Relaxed point defects in La3Ni2Si2N3 (I4/mmm)

Each is one defect in a periodic cell, named by the atoms that it adds and removes. Nearby atoms may have rearranged, and its site needn't be the most stable one. Unless it was free, the lattice is the bulk crystal's, which may come from another functional.

One N vacancy (La27N26Ni18Si18, net moment 0.9 μB), relaxed in PBEsol:
89
Lattice="11.3005 0 0 -5.6503 -5.6503 10.9705 0 -22.6011 21.9411" pbc="T T T"
La 0 0 0
La 3.783 0 0
La 7.517 0 0
La 1.878 -1.878 2.639
La 5.65 -1.889 2.608
La 9.423 -1.878 2.639
Si 0 -3.769 4.229
Si 3.761 -3.761 4.232
Si 7.54 -3.761 4.232
Ni 0 -5.65 5.485
Ni -1.882 -3.769 5.485
Ni 1.882 -3.769 5.485
Ni 5.65 -3.764 5.483
Si 1.881 -5.65 6.741
Si 5.65 -5.65 6.736
Si 9.419 -5.65 6.741
La 3.773 -7.528 8.331
La 7.528 -7.528 8.331
La 0 -7.54 8.362
N -1.887 -5.65 8.503
N 1.887 -5.65 8.503
N 5.65 -5.65 8.508
N 3.77 -11.301 10.971
N 7.531 -11.301 10.971
La 5.65 -9.433 10.971
La -1.99 -9.311 10.971
La 1.99 -9.311 10.971
N -3.72 -7.581 10.971
N 3.72 -7.581 10.971
N 0 -7.531 10.971
N 1.87 -13.17 13.433
N 5.65 -13.187 13.439
N 9.431 -13.17 13.433
N -1.87 -9.431 13.433
N 1.87 -9.431 13.433
N 5.65 -9.414 13.439
La 3.761 -11.301 13.579
La 7.54 -11.301 13.579
La 0 -11.301 13.762
Si -1.889 -13.19 15.203
Si 1.889 -13.19 15.203
Si 5.65 -13.182 15.2
Ni 0 -16.951 16.456
Ni 3.764 -16.951 16.458
Ni 7.536 -16.951 16.458
Ni -1.882 -15.069 16.456
Ni 1.882 -15.069 16.456
Ni 5.65 -15.065 16.458
Ni -3.769 -13.182 16.456
Ni 0 -13.187 16.454
Ni 3.769 -13.182 16.456
Ni -1.886 -11.301 16.454
Ni 1.886 -11.301 16.454
Si 0 -15.07 17.712
Si 3.761 -15.061 17.709
Si 7.54 -15.061 17.709
La 5.65 -16.951 19.15
La -1.889 -16.951 19.333
La 1.889 -16.951 19.333
N 0 -18.838 19.473
N 3.781 -18.82 19.478
N 7.52 -18.82 19.478
N -3.781 -15.081 19.478
N 0 -15.064 19.473
N 3.781 -15.081 19.478
N -1.931 -20.671 21.941
N 1.931 -20.671 21.941
N 5.65 -20.72 21.941
La -3.661 -18.94 21.941
La 3.661 -18.94 21.941
La 0 -18.818 21.941
N 0 -22.601 24.404
N 3.763 -22.601 24.409
N 7.537 -22.601 24.409
La 5.65 -20.712 24.55
La -1.878 -20.723 24.58
La 1.878 -20.723 24.58
Si -3.769 -22.601 26.17
Si 0 -22.601 26.175
Si 3.769 -22.601 26.17
Ni -3.769 -24.483 27.426
Ni 0 -24.487 27.428
Ni 3.769 -24.483 27.426
Si -1.889 -24.491 28.68
Si 1.889 -24.491 28.68
Si 5.65 -24.482 28.682
La -3.773 -26.374 30.272
La 0 -26.362 30.303
La 3.773 -26.374 30.272
